Relaxed structures from a DFT study of one Na atom on free-standing monolayer InSe with one Se vacancy in the upper face

They can include metastable forms and reference structures, such as a clean host or a free molecule. Learned potentials proposed many of the starting structures, and made any amorphous part.

A slab (In32NaSe31, net moment 1 μB), relaxed in r2SCAN+rVV10:
64
Lattice="16.0297 0 0 -8.0149 13.8821 0 0 0 19" pbc="T T F"
Se 6.075 10.397 5.899
Se -7.921 13.88 5.884
Se 4.091 0.015 5.952
Se 8.078 0.038 6.046
Se 12.109 0.07 5.992
Se 2.04 3.532 5.978
Se 6.067 3.492 6.044
Se 8.066 6.942 6.044
Se 0.023 6.95 6.027
Se 4.049 6.961 6.021
Se -5.955 10.4 5.967
Se -1.978 10.424 6.002
Se 1.997 10.413 5.953
Se -1.934 3.458 6.069
Se 10.082 3.479 6.065
Se -3.967 6.925 6.068
In 4.064 11.578 7.083
In 2.059 1.176 7.223
In -3.991 11.601 7.248
In 8.063 11.597 7.243
In 14.186 1.111 7.336
In 6.037 1.166 7.296
In 10.107 1.158 7.318
In 0.056 4.638 7.327
In 4.035 4.636 7.284
In 8.073 4.634 7.325
In 12.103 4.608 7.346
In -1.968 8.122 7.3
In 2.031 8.117 7.261
In 6.057 8.142 7.259
In 10.065 8.133 7.303
In 0.022 11.585 7.259
In 4.051 11.6 9.845
In 1.745 1.26 10.041
In 6.039 8.094 10.049
In -4.082 11.65 10.035
In -0.062 11.627 10.044
In 14.736 0.885 10.099
In 5.947 1.188 10.087
In 10.105 1.155 10.11
In 4.039 4.631 10.07
In 8.084 4.627 10.11
In 12.136 4.561 10.132
In 0.035 4.652 10.122
In -2.006 8.147 10.083
In 2.018 8.081 10.05
In 10.017 8.183 10.09
In 7.87 11.921 10.072
Se 2.033 10.477 11.236
Se 4.213 13.857 11.228
Se 8.017 0.035 11.339
Se 3.842 0.087 11.285
Se -1.879 3.307 11.327
Se -3.995 6.954 11.339
Se 4.03 6.967 11.34
Se 5.956 10.432 11.306
Se -2.061 10.486 11.333
Se 9.888 10.569 11.28
Se 2.057 3.54 11.4
Se 6.047 3.496 11.367
Se 10.085 3.458 11.401
Se 0.006 7.003 11.369
Se 8.036 6.968 11.36
Na 3.946 11.659 13.116

A slab (In32NaSe31, net moment 1 μB), relaxed in r2SCAN+rVV10:
64
Lattice="16.0297 0 0 -8.0149 13.8821 0 0 0 19" pbc="T T F"
Se 0.04 0.023 5.934
Se 4.034 0.054 6.041
Se 8.017 6.951 6.048
Se -5.979 10.437 5.96
Se 5.969 10.45 5.984
Se 12.062 0.045 6.135
Se 8.041 0.06 6.146
Se -1.973 3.482 6.131
Se 1.991 3.536 6.053
Se 6.019 3.505 6.102
Se 10.048 3.492 6.121
Se -3.974 6.938 6.081
Se -0.006 6.987 6.093
Se 3.975 6.97 6.064
Se -1.996 10.46 6.072
Se 1.996 10.466 6.096
In 6 8.156 7.249
In 10.037 8.153 7.245
In 1.984 1.188 7.32
In 3.987 4.654 7.342
In 8.032 4.654 7.35
In -4.031 11.619 7.285
In 8.022 11.6 7.255
In 14.147 1.135 7.4
In 5.995 1.188 7.379
In 10.068 1.186 7.419
In 12.063 4.637 7.395
In 0.015 4.673 7.387
In 1.992 8.149 7.357
In -2.002 8.152 7.353
In -0.007 11.611 7.375
In 4.027 11.597 7.353
In 5.962 8.134 10.025
In 10.025 8.189 10.021
In 1.626 1.268 10.138
In 8.043 4.571 10.139
In 3.989 4.66 10.127
In -2.03 8.191 10.14
In 1.974 8.171 10.147
In -4.055 11.704 10.076
In 3.953 11.654 10.149
In 7.782 11.966 10.065
In 14.594 0.953 10.181
In 5.923 1.2 10.17
In 10.125 1.179 10.208
In 12.091 4.608 10.182
In -0.005 4.707 10.18
In -0.044 11.635 10.16
Se 9.855 10.572 11.244
Se 3.784 0.112 11.346
Se 8.012 6.996 11.307
Se 8.002 0.072 11.414
Se 12.235 0.064 11.384
Se -1.931 3.4 11.402
Se 6.001 3.525 11.434
Se -0.037 7.043 11.439
Se 4.006 6.999 11.382
Se 11.98 7.01 11.377
Se 5.975 10.407 11.38
Se -2.098 10.517 11.41
Se 1.966 10.483 11.44
Se 10.051 3.507 11.473
Se 2.006 3.571 11.457
Na 8.031 9.293 13.066

A slab (In32NaSe31, net moment 1 μB), relaxed in r2SCAN+rVV10:
64
Lattice="16.0297 0 0 -8.0149 13.8821 0 0 0 19" pbc="T T F"
Se 16.016 0.009 5.925
Se 3.982 0.089 5.908
Se 9.927 10.39 5.913
Se 1.937 3.54 6.019
Se -2.022 10.421 5.969
Se 5.919 10.437 6.025
Se 12.002 0.025 6.108
Se 7.993 0.052 6.084
Se 5.969 3.514 6.077
Se 9.986 3.489 6.102
Se 13.993 3.475 6.106
Se 11.965 6.933 6.085
Se -0.056 6.966 6.063
Se 3.945 6.978 6.074
Se 7.955 6.956 6.077
Se 1.954 10.447 6.064
In -4.092 11.618 7.045
In 1.951 1.187 7.275
In 5.938 1.177 7.298
In 3.932 4.652 7.323
In -2.061 8.134 7.297
In 1.938 8.135 7.336
In 5.952 8.151 7.325
In 9.963 8.15 7.3
In -0.061 11.599 7.297
In 7.964 11.605 7.279
In 14.082 1.125 7.368
In 10.012 1.178 7.382
In 7.978 4.649 7.359
In 12.001 4.622 7.381
In -0.041 4.655 7.362
In 3.961 11.591 7.366
In -4.193 11.674 9.804
In 1.514 1.247 10.093
In 5.913 1.202 10.092
In 7.99 4.641 10.145
In 3.933 4.654 10.106
In -2.1 8.116 10.082
In 1.921 8.143 10.124
In 5.95 8.148 10.109
In 9.928 8.159 10.093
In -0.067 11.64 10.083
In 7.687 11.946 10.096
In 14.465 0.896 10.153
In 10.07 1.175 10.172
In 12.031 4.568 10.171
In -0.062 4.67 10.157
In 3.936 11.597 10.162
Se 3.753 0.049 11.218
Se -2.212 10.529 11.239
Se 9.847 10.608 11.218
Se 12.132 0.038 11.379
Se 7.941 0.05 11.373
Se 14.049 3.348 11.375
Se 1.954 3.535 11.428
Se 5.947 3.497 11.39
Se -0.106 7.017 11.408
Se 3.937 6.98 11.378
Se 7.959 6.982 11.392
Se 11.94 6.976 11.372
Se 5.928 10.42 11.433
Se 1.881 10.46 11.408
Se 9.985 3.488 11.45
Na -4.18 11.667 13.092

A slab (In32NaSe31, net moment 1 μB), relaxed in r2SCAN+rVV10:
64
Lattice="16.0297 0 0 -8.0149 13.8821 0 0 0 19" pbc="T T F"
Se -7.948 13.87 5.905
Se 2.008 3.528 6.017
Se -5.994 10.382 6.03
Se 6.013 10.4 6.025
Se -3.95 13.876 5.998
Se 8.045 0.01 6.114
Se 12.069 0.015 6.109
Se -1.971 3.45 6.116
Se 6.034 3.475 6.102
Se 10.048 3.459 6.122
Se -0.008 6.944 6.09
Se 8.031 6.923 6.099
Se 12.025 6.909 6.134
Se 4.005 6.952 6.09
Se -2.005 10.407 6.069
Se 1.979 10.407 6.053
In 2.032 1.168 7.246
In 4.002 4.622 7.339
In 6.023 8.114 7.321
In 4.01 11.55 7.283
In -4.021 11.583 7.304
In 8.037 11.606 7.282
In 6.004 1.147 7.354
In 10.063 1.143 7.384
In 14.166 1.1 7.361
In 0.025 4.629 7.374
In 8.04 4.616 7.383
In 12.066 4.589 7.405
In -2.002 8.106 7.366
In 1.991 8.107 7.351
In 10.024 8.113 7.366
In -0.01 11.563 7.35
In 14.701 0.882 10.112
In 1.721 1.249 10.064
In 5.917 1.162 10.143
In 4.001 4.617 10.125
In 6.005 8.012 10.106
In -2.043 8.129 10.149
In 1.969 8.11 10.142
In 3.946 11.546 10.059
In -4.108 11.63 10.09
In -0.066 11.575 10.138
In 7.837 11.886 10.096
In 10.017 1.161 10.173
In 12.096 4.54 10.192
In 0.006 4.648 10.169
In 8.047 4.605 10.171
In 9.977 8.158 10.154
Se 12.2 0.017 11.245
Se 3.799 0.071 11.331
Se 5.957 10.37 11.348
Se 9.851 10.555 11.33
Se 7.969 0.008 11.413
Se 14.126 3.29 11.372
Se 2.018 3.513 11.444
Se 6.008 3.475 11.419
Se 3.982 6.942 11.407
Se 8.008 6.936 11.436
Se 11.994 6.931 11.4
Se -0.038 6.978 11.435
Se 1.962 10.439 11.412
Se -2.108 10.464 11.399
Se 10.046 3.45 11.476
Na 5.839 12.592 13.095

A slab (In32NaSe31, net moment 1 μB), relaxed in r2SCAN+rVV10:
64
Lattice="16.0297 0 0 -8.0149 13.8821 0 0 0 19" pbc="T T F"
Na 5.985 12.741 5.942
Se 1.998 3.513 7.567
Se 6.029 3.473 7.626
Se -0.008 6.945 7.638
Se 8.027 6.932 7.639
Se 3.999 6.954 7.634
Se -2.006 10.411 7.618
Se 10.017 10.387 7.595
Se -7.97 13.842 7.583
Se -3.974 13.878 7.554
Se 8.044 0.004 7.659
Se -1.974 3.417 7.697
Se 10.053 3.455 7.656
Se 12.025 6.906 7.676
Se 2.012 10.426 7.659
Se 5.986 10.417 7.685
Se 4.062 13.867 7.784
In 5.999 1.149 8.896
In 2.076 1.2 8.886
In 0.025 4.632 8.935
In 3.999 4.616 8.88
In 8.035 4.613 8.915
In 6.016 8.047 8.924
In -2.006 8.107 8.919
In 1.986 8.099 8.923
In 10.028 8.107 8.926
In -4.022 11.581 8.866
In -0.018 11.561 8.922
In 10.001 1.177 8.98
In 12.06 4.593 8.966
In 3.977 11.524 9.046
In 8.066 11.55 8.994
In 14.16 1.134 9.073
In 1.659 1.217 11.708
In 5.93 1.162 11.687
In -0.003 4.639 11.731
In 4.001 4.621 11.667
In 8.049 4.607 11.703
In -2.042 8.133 11.702
In 1.967 8.111 11.713
In 6.01 8.108 11.712
In 9.978 8.166 11.715
In -4.117 11.629 11.653
In -0.059 11.575 11.708
In 14.618 0.821 11.833
In 10.116 1.131 11.77
In 12.099 4.545 11.755
In 3.977 11.552 11.83
In 7.791 11.863 11.806
Se 7.99 0.021 12.941
Se 3.815 0.073 12.879
Se 6.01 3.478 12.948
Se 3.99 6.94 12.942
Se 11.996 6.937 12.948
Se -2.111 10.467 12.948
Se 9.875 10.541 12.919
Se 12.194 0.016 12.964
Se -1.911 3.312 12.952
Se 2.021 3.527 12.997
Se 10.042 3.457 13.009
Se 8.009 6.93 12.966
Se -0.046 6.972 12.982
Se 1.92 10.411 13.018
Se 5.966 10.357 13.058

A slab (In32NaSe31, net moment 1 μB), relaxed in r2SCAN+rVV10:
64
Lattice="16.0297 0 0 -8.0149 13.8821 0 0 0 19" pbc="T T F"
Na 8.003 11.525 5.874
Se 1.997 3.509 7.615
Se -3.963 13.877 7.6
Se 8.047 0.008 7.701
Se -1.971 3.416 7.74
Se 6.028 3.471 7.677
Se 10.05 3.453 7.702
Se -0.009 6.942 7.687
Se 8.024 6.923 7.695
Se 12.021 6.911 7.727
Se 4.011 6.958 7.692
Se -2.015 10.409 7.667
Se 2.01 10.417 7.685
Se 9.989 10.399 7.73
Se -7.963 13.798 7.659
Se 4.051 13.873 7.732
Se 6.037 10.426 7.759
In 6.016 1.15 8.947
In 2.065 1.184 8.916
In 3.997 4.616 8.931
In -3.993 11.607 8.938
In 10.052 1.148 9
In 0.023 4.626 8.983
In 8.038 4.595 8.97
In 12.059 4.584 9.005
In -2.002 8.104 8.97
In 1.99 8.104 8.966
In 6.025 8.067 8.984
In 10.017 8.061 9.002
In -0.008 11.564 8.953
In 3.979 11.577 9.019
In 14.1 1.095 9.058
In 8.032 11.574 9.213
In 1.657 1.233 11.729
In 5.927 1.158 11.738
In 3.997 4.619 11.717
In -4.121 11.627 11.727
In -0.053 11.58 11.739
In 14.597 0.868 11.834
In 10.114 1.132 11.789
In 12.088 4.548 11.794
In 8.047 4.601 11.759
In 0 4.651 11.777
In -2.04 8.135 11.753
In 1.973 8.116 11.754
In 6.011 8.104 11.769
In 9.973 8.16 11.793
In 3.992 11.561 11.815
In 7.795 11.905 12.021
Se 3.8 0.079 12.927
Se 7.993 0.02 12.981
Se 12.203 0.016 12.98
Se -1.916 3.328 12.992
Se 2.014 3.524 13.047
Se 6.005 3.473 12.999
Se 3.985 6.935 12.993
Se 8.006 6.921 13.032
Se 12.002 6.934 13
Se -0.04 6.981 13.031
Se 1.939 10.428 13.033
Se -2.1 10.47 12.994
Se 9.899 10.521 13.016
Se 10.042 3.449 13.054
Se 5.925 10.347 13.126

A slab (In32NaSe31, net moment 1 μB), relaxed in r2SCAN+rVV10:
64
Lattice="16.0297 0 0 -8.0149 13.8821 0 0 0 19" pbc="T T F"
Na 5.961 12.703 5.928
Se -2 3.483 7.641
Se -5.994 10.403 7.631
Se 7.952 13.84 7.625
Se 7.98 0.006 7.7
Se 1.968 3.431 7.718
Se 5.979 3.454 7.689
Se 10.005 3.472 7.67
Se -4.002 6.941 7.677
Se 0.005 6.941 7.676
Se 3.994 6.908 7.7
Se 8.008 6.929 7.671
Se -2.002 10.417 7.674
Se 2.011 10.417 7.672
Se 5.983 10.39 7.684
Se -4.06 13.874 7.715
Se 3.98 13.873 7.696
In 12.032 4.619 8.938
In 10.018 8.11 8.934
In 1.943 1.121 9.047
In 5.957 1.146 8.986
In 9.964 1.181 8.972
In 14.025 1.196 9.014
In -0.02 4.631 8.98
In 3.97 4.587 8.989
In 7.987 4.612 8.952
In 6.002 8.041 8.971
In -1.995 8.104 8.953
In 1.995 8.1 8.96
In -4.017 11.549 8.975
In 8.048 11.532 9.006
In -0.004 11.561 8.959
In 3.982 11.552 9.004
In 7.977 4.606 11.74
In 12.031 4.625 11.723
In -1.976 8.117 11.742
In 2.035 8.137 11.746
In 10.02 8.11 11.72
In 0.046 11.579 11.745
In 1.425 0.832 11.818
In 5.904 1.137 11.776
In 10.099 1.162 11.763
In 14.396 1.225 11.826
In -0.002 4.65 11.775
In 3.936 4.552 11.778
In 6.052 8.169 11.762
In -3.994 11.558 11.77
In 4.106 11.626 11.777
In 8.25 11.854 11.82
Se 3.82 0.007 12.96
Se 8.023 0.025 12.979
Se 12.212 0.082 12.964
Se 1.919 3.318 12.966
Se 5.983 3.455 13.038
Se 10.014 3.485 12.999
Se -3.997 6.95 12.979
Se 4.031 6.942 12.981
Se 8.023 6.933 12.995
Se 0.038 6.984 13.022
Se -1.954 10.43 13.022
Se 2.082 10.46 13.016
Se 6.173 10.535 12.966
Se -2.017 3.551 13.072
Se -5.952 10.363 13.066

A slab (In32NaSe31, net moment 1 μB), relaxed in r2SCAN+rVV10:
64
Lattice="16.0297 0 0 -8.0149 13.8821 0 0 0 19" pbc="T T F"
Se -1.999 3.614 6.689
Se -5.885 10.343 6.685
Se 1.889 10.347 6.725
Se 10.001 3.469 6.836
Se -0.004 6.944 6.848
Se 8.004 6.927 6.835
Se -2.005 10.409 6.846
Se 1.968 3.442 6.897
Se 5.981 3.454 6.889
Se -4.008 6.94 6.856
Se 3.983 6.914 6.874
Se 7.944 13.84 6.854
Se -4.052 13.868 6.896
Se -0.036 13.877 6.876
Se 5.99 10.437 7
Se 4.022 13.855 7.005
In 9.98 1.169 8.138
In 14.062 1.424 8.087
In -0.021 4.644 8.139
In 8 4.619 8.131
In 12.021 4.616 8.094
In -2.002 8.101 8.126
In 1.983 8.09 8.127
In 6.001 8.06 8.136
In 10.008 8.103 8.092
In 3.771 11.433 8.102
In -4.006 11.543 8.136
In 8.261 11.461 8.084
In -0.019 11.556 8.127
In 1.92 1.109 8.188
In 5.965 1.138 8.168
In 3.968 4.599 8.168
Na 6.014 12.729 9.455
In 10.049 1.18 10.908
In 7.989 4.612 10.923
In 12.019 4.606 10.886
In -0.005 4.66 10.944
In -1.995 8.107 10.909
In 2.009 8.111 10.926
In 6.044 8.113 10.907
In 9.997 8.106 10.884
In 3.843 11.474 10.946
In -3.987 11.55 10.94
In 0.011 11.569 10.926
In 1.518 0.889 10.961
In 5.919 1.132 10.957
In 14.478 1.404 10.975
In 3.941 4.566 10.956
In 8.447 11.833 10.974
Se 12.242 0.039 11.918
Se 6.15 10.578 11.92
Se 12.013 6.937 12.132
Se 8.021 0.005 12.177
Se 1.918 3.344 12.159
Se 5.985 3.457 12.213
Se 10.019 3.479 12.195
Se 4.013 6.948 12.178
Se 8.021 6.938 12.193
Se 0.012 6.973 12.205
Se -1.975 10.412 12.204
Se -4.173 13.875 12.154
Se -2.025 3.61 12.303
Se -5.903 10.325 12.301
Se 1.951 10.384 12.315

A slab (In32NaSe31, net moment 1 μB), relaxed in r2SCAN+rVV10:
64
Lattice="16.0297 0 0 -8.0149 13.8821 0 0 0 19" pbc="T T F"
Se 15.984 0.025 5.933
Se 11.99 0.057 6.044
Se 8.005 6.954 6.047
Se 5.971 10.44 5.96
Se -5.975 10.452 5.98
Se 3.962 0.048 6.131
Se 7.983 0.063 6.144
Se -1.998 3.536 6.055
Se 1.967 3.485 6.128
Se 5.975 3.495 6.117
Se 10.004 3.508 6.1
Se 3.967 6.941 6.079
Se -3.982 6.971 6.064
Se -0.002 6.988 6.092
Se -2.002 10.467 6.094
Se 1.989 10.462 6.072
In 5.985 8.156 7.244
In 10.022 8.159 7.246
In 14.042 1.187 7.322
In 7.99 4.656 7.347
In 12.036 4.655 7.342
In -4.034 11.6 7.349
In 4.024 11.622 7.286
In 8.002 11.602 7.252
In 1.878 1.137 7.398
In 5.956 1.189 7.415
In 10.027 1.191 7.379
In 3.96 4.639 7.392
In -0.021 4.674 7.386
In -1.999 8.15 7.355
In 1.995 8.153 7.352
In 0 11.613 7.374
In 10.059 8.141 10.022
In 5.995 8.193 10.02
In 14.392 1.26 10.141
In 7.979 4.575 10.136
In 12.035 4.66 10.126
In -1.982 8.172 10.144
In 2.021 8.191 10.139
In -3.961 11.656 10.145
In 4.044 11.705 10.078
In 8.232 11.973 10.062
In 1.437 0.953 10.18
In 5.897 1.183 10.205
In 10.098 1.203 10.17
In 3.93 4.611 10.18
In -0.003 4.705 10.179
In 0.035 11.638 10.159
Se 6.164 10.574 11.245
Se 8.01 7.001 11.304
Se 3.792 0.065 11.384
Se 8.019 0.075 11.413
Se 12.231 0.111 11.35
Se 1.924 3.401 11.401
Se 10.02 3.529 11.433
Se -4.016 7.001 11.379
Se 0.028 7.043 11.436
Se 4.042 7.012 11.376
Se -5.987 10.415 11.375
Se -1.976 10.485 11.438
Se 2.087 10.517 11.41
Se 5.971 3.511 11.47
Se -2.013 3.568 11.456
Na 7.992 9.295 13.067
